Relaxed crystal structures

Ti3ZnO (Pm-3m), relaxed in PBEsol:
{"group": "Pm-3m", "cell": {"a": 4.047}, "sites": [["Zn", "1a", 0, 0, 0], ["O", "1b", 0.5, 0.5, 0.5], ["Ti", "3c", 0, 0.5, 0.5]]}

Ti3ZnO (P4/mbm), relaxed in r2SCAN:
{"group": "P4/mbm", "cell": {"a": 5.592, "c": 4.338}, "sites": [["Ti", "2a", 0, 0, 0], ["Ti", "4h", 0.1983, 0.6983, 0.5], ["Zn", "2d", 0, 0.5, 0], ["O", "2b", 0, 0, 0.5]]}

Ti3ZnO (P4/mbm), relaxed in PBEsol:
{"group": "P4/mbm", "cell": {"a": 5.603, "c": 4.215}, "sites": [["Ti", "2a", 0, 0, 0], ["Ti", "4h", 0.2077, 0.7077, 0.5], ["Zn", "2d", 0, 0.5, 0], ["O", "2b", 0, 0, 0.5]]}
